Relaxed structures: Pm-3m BaZrO3(100) on Pnma MoO3(100)

4 cells of BaZrO3(100) on 5 of MoO3(100), with [001] along [02-1]; the film is strained by +4.0% and −1.7% in the plane and −0.3% along its normal. The learned potential PET-MAD placed the film on the substrate, for up to three pairs of terminations. DFT then relaxed up to 6 Å on each side of the interface, with the rest of the substrate held and the rest of the film rigid, and the same atoms of each slab alone.

The interface (20 Ba, 30 Mo, 150 O and 20 Zr atoms), relaxed in r2SCAN+rVV10:
220
Lattice="-7.3737 3.9015 0 -3.6869 -7.8029 0 0 0 56" pbc="T T F"
O -10.141 -3.789 7.402
O -6.455 -3.789 7.402
O -2.768 -3.789 7.402
O -6.455 0.112 7.402
O -2.768 0.112 7.402
Mo -10.141 -3.619 9.059
Mo -6.454 -3.619 9.059
Mo -2.768 -3.619 9.059
Mo -6.454 0.282 9.059
Mo -2.768 0.282 9.059
O -6.456 -5.787 9.275
O -2.769 -5.787 9.275
O -6.456 -1.886 9.275
O -2.769 -1.886 9.275
O -6.456 2.015 9.275
O -8.299 -3.917 9.599
O -4.612 -3.917 9.599
O -8.299 -0.015 9.599
O -4.612 -0.015 9.599
O -0.925 -0.015 9.599
O -10.143 -3.9 11.436
O -6.456 -3.9 11.436
O -2.77 -3.9 11.436
O -6.456 0.001 11.436
O -2.77 0.001 11.436
O -4.614 -5.923 11.736
O -8.301 -2.022 11.736
O -4.614 -2.022 11.736
O -8.3 1.88 11.736
O -4.614 1.88 11.736
Mo -8.297 -4.194 11.964
Mo -4.61 -4.194 11.964
Mo -8.297 -0.292 11.964
Mo -4.61 -0.292 11.964
Mo -0.923 -0.292 11.964
O -8.296 -4.035 13.629
O -4.609 -4.035 13.629
O -8.296 -0.134 13.629
O -4.609 -0.134 13.629
O -0.922 -0.134 13.629
O -6.452 -5.986 14.224
O -10.139 -2.085 14.224
O -6.452 -2.085 14.224
O -2.765 -2.085 14.224
O -6.452 1.817 14.224
Mo -6.452 -6.152 15.89
Mo -10.139 -2.25 15.89
Mo -6.452 -2.25 15.89
Mo -2.765 -2.25 15.89
Mo -6.452 1.651 15.89
O -10.139 -3.984 16.112
O -6.452 -3.984 16.112
O -2.765 -3.984 16.112
O -6.452 -0.082 16.112
O -2.765 -0.082 16.112
O -4.609 -5.853 16.42
O -8.296 -1.951 16.42
O -4.609 -1.951 16.42
O -0.922 -1.951 16.42
O -4.609 1.95 16.42
O -6.452 -5.852 18.24
O -2.765 -5.852 18.24
O -6.452 -1.95 18.24
O -2.765 -1.95 18.24
O -6.452 1.951 18.24
O -8.296 -3.819 18.549
O -4.609 -3.819 18.549
O -8.296 0.082 18.549
O -4.609 0.082 18.549
O -0.922 0.082 18.549
Mo -4.609 -5.553 18.771
Mo -8.296 -1.651 18.771
Mo -4.609 -1.651 18.771
Mo -0.922 -1.651 18.771
Mo -4.609 2.25 18.771
O -4.609 -5.718 20.437
O -8.296 -1.817 20.437
O -4.609 -1.817 20.437
O -0.922 -1.817 20.437
O -4.609 2.085 20.437
O -10.139 -3.767 21.032
O -6.452 -3.767 21.032
O -2.765 -3.767 21.032
O -6.452 0.134 21.032
O -2.765 0.134 21.032
Mo -10.135 -3.606 22.694
Mo -6.45 -3.599 22.693
Mo -2.768 -3.601 22.693
Mo -6.456 0.296 22.694
Mo -2.767 0.298 22.695
O -6.455 -5.773 22.916
O -2.763 -5.776 22.918
O -6.454 -1.865 22.92
O -2.768 -1.868 22.916
O -6.454 2.03 22.924
O -8.294 -3.889 23.241
O -4.61 -3.89 23.22
O -8.295 0.013 23.238
O -4.614 0.016 23.248
O -0.918 0.014 23.241
O -6.431 -3.912 25.012
O -2.787 -3.919 25.011
O -2.768 -0.017 25.032
O -10.133 -3.918 25.083
O -6.459 -0.011 25.091
O -4.611 -5.914 25.4
O -8.297 -2.003 25.381
O -4.614 -2.002 25.415
O -8.304 1.887 25.382
O -4.605 1.909 25.409
Mo -4.607 -4.154 25.586
Mo -8.266 -4.134 25.586
Mo -0.918 -0.252 25.566
Mo -8.319 -0.241 25.582
Mo -4.607 -0.243 25.583
O -0.947 -0.11 27.247
O -8.089 -3.957 27.253
O -4.601 -3.996 27.269
O -8.502 -0.107 27.253
O -4.586 -0.061 27.262
O -5.351 -5.925 29.843
Ba -2.852 -4.707 29.792
Ba -6.399 -2.756 29.808
O -3.777 -2.125 29.843
O -7.093 -0.093 29.843
O -9.381 -4.091 29.854
Ba -0.912 -0.835 29.918
Ba -4.632 1.139 29.852
Zr -5.5 -5.818 31.841
O -7.294 -4.762 31.814
Zr -9.193 -3.859 31.836
O -1.761 -2.841 31.813
O -8.401 -1.91 31.79
Zr -3.666 -1.927 31.844
Zr -7.339 0.014 31.833
O -2.869 0.036 31.832
O -4.464 -3.989 31.93
O -3.743 -6.982 32
O -5.581 -1.161 31.993
O -6.319 1.863 31.958
O -5.551 -5.878 33.99
Ba -2.736 -4.878 33.973
O -9.148 -3.931 33.986
Ba -6.419 -2.942 33.978
O -3.611 -1.998 33.988
Ba -0.886 -0.992 33.978
O -7.383 -0.049 33.986
Ba -4.58 0.974 33.979
O -3.655 -6.854 36.057
Zr -5.499 -5.879 36.057
O -7.342 -4.903 36.057
Zr -9.185 -3.928 36.057
O -4.577 -3.928 36.057
O -1.812 -2.953 36.057
O -8.264 -1.977 36.057
Zr -3.655 -1.977 36.057
O -5.499 -1.002 36.057
Zr -7.342 -0.026 36.057
O -2.733 -0.026 36.057
O -6.42 1.924 36.057
O -5.499 -5.879 38.149
Ba -2.733 -4.903 38.149
O -9.185 -3.928 38.149
Ba -6.42 -2.953 38.149
O -3.655 -1.977 38.149
Ba -0.89 -1.002 38.149
O -7.342 -0.026 38.149
Ba -4.577 0.949 38.149
O -3.655 -6.854 40.24
Zr -5.499 -5.879 40.24
O -7.342 -4.903 40.24
Zr -9.185 -3.928 40.24
O -4.577 -3.928 40.24
O -1.812 -2.953 40.24
O -8.264 -1.977 40.24
Zr -3.655 -1.977 40.24
O -5.499 -1.002 40.24
Zr -7.342 -0.026 40.24
O -2.733 -0.026 40.24
O -6.42 1.924 40.24
O -5.499 -5.879 42.331
Ba -2.733 -4.903 42.331
O -9.185 -3.928 42.331
Ba -6.42 -2.953 42.331
O -3.655 -1.977 42.331
Ba -0.89 -1.002 42.331
O -7.342 -0.026 42.331
Ba -4.577 0.949 42.331
O -3.654 -6.855 44.412
Zr -5.502 -5.882 44.392
O -7.341 -4.904 44.412
Zr -9.188 -3.931 44.392
O -4.575 -3.925 44.392
O -1.81 -2.954 44.412
O -8.262 -1.975 44.392
Zr -3.658 -1.98 44.392
O -5.497 -1.003 44.412
Zr -7.345 -0.03 44.392
O -2.732 -0.024 44.392
O -6.419 1.927 44.392
O -5.496 -5.879 46.507
O -9.183 -3.928 46.507
O -3.653 -1.978 46.507
O -7.34 -0.027 46.507
Ba -2.736 -4.899 46.592
Ba -6.423 -2.949 46.592
Ba -0.892 -0.998 46.592
Ba -4.579 0.953 46.592
Zr -5.5 -5.875 48.474
Zr -9.187 -3.924 48.474
O -4.576 -3.929 48.452
O -8.263 -1.979 48.452
Zr -3.657 -1.974 48.474
Zr -7.344 -0.023 48.474
O -2.733 -0.028 48.452
O -6.42 1.923 48.452
O -3.654 -6.858 48.554
O -7.341 -4.907 48.554
O -1.811 -2.957 48.554
O -5.498 -1.006 48.554

The strained slab of Pm-3m BaZrO3(100) alone (20 Ba, 60 O and 20 Zr atoms), relaxed in r2SCAN+rVV10:
100
Lattice="-7.3737 3.9015 0 -3.6869 -7.8029 0 0 0 32" pbc="T T F"
O -5.35 -6.09 6.638
O -9.324 -3.729 6.638
O -3.795 -1.78 6.638
O -7.194 -0.235 6.638
Ba -2.716 -5.036 6.783
Ba -6.418 -2.828 6.787
Ba -0.887 -0.878 6.787
Ba -4.559 0.816 6.783
O -7.321 -4.882 8.565
O -4.543 -3.947 8.621
O -1.791 -2.931 8.565
O -6.387 1.905 8.622
Zr -5.493 -5.88 8.656
Zr -9.176 -3.939 8.656
O -8.284 -1.97 8.733
Zr -3.646 -1.989 8.656
Zr -7.336 -0.027 8.656
O -2.754 -0.02 8.733
O -3.664 -6.891 8.822
O -5.508 -1.04 8.822
O -5.532 -5.831 10.788
Ba -2.729 -4.909 10.823
O -9.136 -3.984 10.788
Ba -6.411 -2.962 10.823
O -3.607 -2.033 10.788
Ba -0.881 -1.012 10.822
O -7.375 0.022 10.788
Ba -4.572 0.942 10.823
O -3.648 -6.86 12.868
Zr -5.491 -5.885 12.868
O -7.335 -4.91 12.868
Zr -9.178 -3.934 12.868
O -4.57 -3.934 12.868
O -1.804 -2.959 12.868
O -8.256 -1.983 12.868
Zr -3.648 -1.984 12.868
O -5.491 -1.008 12.868
Zr -7.335 -0.033 12.868
O -2.726 -0.033 12.868
O -6.413 1.918 12.868
O -5.491 -5.885 14.959
Ba -2.726 -4.91 14.959
O -9.178 -3.934 14.959
Ba -6.413 -2.959 14.959
O -3.648 -1.984 14.959
Ba -0.883 -1.008 14.959
O -7.335 -0.033 14.959
Ba -4.569 0.943 14.959
O -3.648 -6.86 17.051
Zr -5.491 -5.885 17.051
O -7.335 -4.91 17.051
Zr -9.178 -3.934 17.051
O -4.57 -3.934 17.051
O -1.804 -2.959 17.051
O -8.256 -1.983 17.051
Zr -3.648 -1.984 17.051
O -5.491 -1.008 17.051
Zr -7.335 -0.033 17.051
O -2.726 -0.033 17.051
O -6.413 1.918 17.051
O -5.491 -5.885 19.142
Ba -2.726 -4.91 19.142
O -9.178 -3.934 19.142
Ba -6.413 -2.959 19.142
O -3.648 -1.984 19.142
Ba -0.883 -1.008 19.142
O -7.335 -0.033 19.142
Ba -4.569 0.943 19.142
O -3.646 -6.861 21.223
Zr -5.494 -5.888 21.203
O -7.333 -4.911 21.223
Zr -9.181 -3.938 21.203
O -4.568 -3.932 21.203
O -1.803 -2.96 21.223
O -8.255 -1.981 21.203
Zr -3.651 -1.987 21.203
O -5.49 -1.009 21.223
Zr -7.338 -0.036 21.203
O -2.724 -0.03 21.203
O -6.411 1.92 21.203
O -5.489 -5.885 23.318
O -9.176 -3.935 23.318
O -3.646 -1.984 23.318
O -7.332 -0.033 23.318
Ba -2.729 -4.906 23.402
Ba -6.415 -2.955 23.402
Ba -0.885 -1.004 23.402
Ba -4.572 0.946 23.402
Zr -5.493 -5.882 25.285
Zr -9.18 -3.931 25.285
O -4.569 -3.936 25.262
O -8.256 -1.985 25.262
Zr -3.65 -1.98 25.285
Zr -7.336 -0.029 25.285
O -2.725 -0.034 25.262
O -6.412 1.916 25.262
O -3.647 -6.865 25.365
O -7.334 -4.914 25.365
O -1.803 -2.963 25.365
O -5.49 -1.012 25.365

The strained slab of Pm-3m BaZrO3(100) alone (20 Ba, 60 O and 20 Zr atoms), relaxed in r2SCAN+rVV10:
100
Lattice="-7.3737 3.9015 0 -3.6869 -7.8029 0 0 0 32" pbc="T T F"
O -5.528 -2.079 6.629
O -9.215 -0.128 6.629
O -3.684 1.823 6.63
O -7.371 3.773 6.629
O -4.607 -4.995 6.733
Zr -3.715 -3.125 6.706
O -8.295 -3.044 6.732
Zr -7.402 -1.174 6.706
O -2.764 -1.093 6.732
Zr -1.871 0.777 6.706
O -6.451 0.857 6.733
Zr -5.558 2.728 6.706
Ba -6.469 -4.075 8.591
Ba -10.155 -2.124 8.591
Ba -4.625 -0.173 8.592
Ba -8.312 1.777 8.591
O -3.693 -3.064 8.673
O -7.38 -1.115 8.673
O -1.849 0.836 8.673
O -5.538 2.789 8.673
O -4.622 -5.022 10.788
O -8.305 -3.074 10.788
Zr -3.701 -3.083 10.786
O -5.539 -2.095 10.771
Zr -7.388 -1.132 10.786
O -2.774 -1.123 10.788
O -9.228 -0.149 10.771
O -6.466 0.83 10.788
Zr -1.858 0.819 10.786
O -3.697 1.801 10.77
Zr -5.545 2.769 10.786
O -7.382 3.757 10.771
Ba -6.462 -4.051 12.85
O -3.697 -3.076 12.85
Ba -10.149 -2.1 12.85
O -7.384 -1.125 12.85
Ba -4.618 -0.15 12.85
O -1.853 0.826 12.85
Ba -8.305 1.801 12.85
O -5.54 2.776 12.85
O -4.618 -5.027 14.941
O -8.305 -3.076 14.941
Zr -3.697 -3.076 14.941
O -5.54 -2.1 14.941
Zr -7.384 -1.125 14.941
O -2.775 -1.125 14.941
O -9.227 -0.15 14.941
O -6.462 0.826 14.941
Zr -1.853 0.826 14.941
O -3.697 1.801 14.941
Zr -5.54 2.776 14.941
O -7.384 3.752 14.941
Ba -6.462 -4.051 17.033
O -3.697 -3.076 17.033
Ba -10.149 -2.1 17.033
O -7.384 -1.125 17.033
Ba -4.618 -0.15 17.033
O -1.853 0.826 17.033
Ba -8.305 1.801 17.033
O -5.54 2.776 17.033
O -4.618 -5.027 19.124
O -8.305 -3.076 19.124
Zr -3.697 -3.076 19.124
O -5.54 -2.1 19.124
Zr -7.384 -1.125 19.124
O -2.775 -1.125 19.124
O -9.227 -0.15 19.124
O -6.462 0.826 19.124
Zr -1.853 0.826 19.124
O -3.697 1.801 19.124
Zr -5.54 2.776 19.124
O -7.384 3.752 19.124
Ba -6.461 -4.047 21.176
O -3.697 -3.079 21.201
Ba -10.148 -2.096 21.176
O -7.384 -1.128 21.201
Ba -4.618 -0.146 21.176
O -1.854 0.823 21.201
Ba -8.305 1.805 21.176
O -5.541 2.774 21.201
O -4.622 -5.028 23.328
O -8.309 -3.078 23.328
Zr -3.696 -3.07 23.346
O -5.547 -2.11 23.306
Zr -7.383 -1.119 23.346
O -2.779 -1.127 23.328
O -9.233 -0.159 23.306
O -6.466 0.824 23.328
Zr -1.853 0.832 23.346
O -3.703 1.792 23.306
Zr -5.54 2.783 23.346
O -7.39 3.743 23.306
Ba -6.46 -4.037 25.206
Ba -10.147 -2.086 25.206
Ba -4.617 -0.135 25.206
Ba -8.303 1.816 25.206
O -3.702 -3.087 25.374
O -7.389 -1.136 25.374
O -1.858 0.815 25.374
O -5.545 2.765 25.374
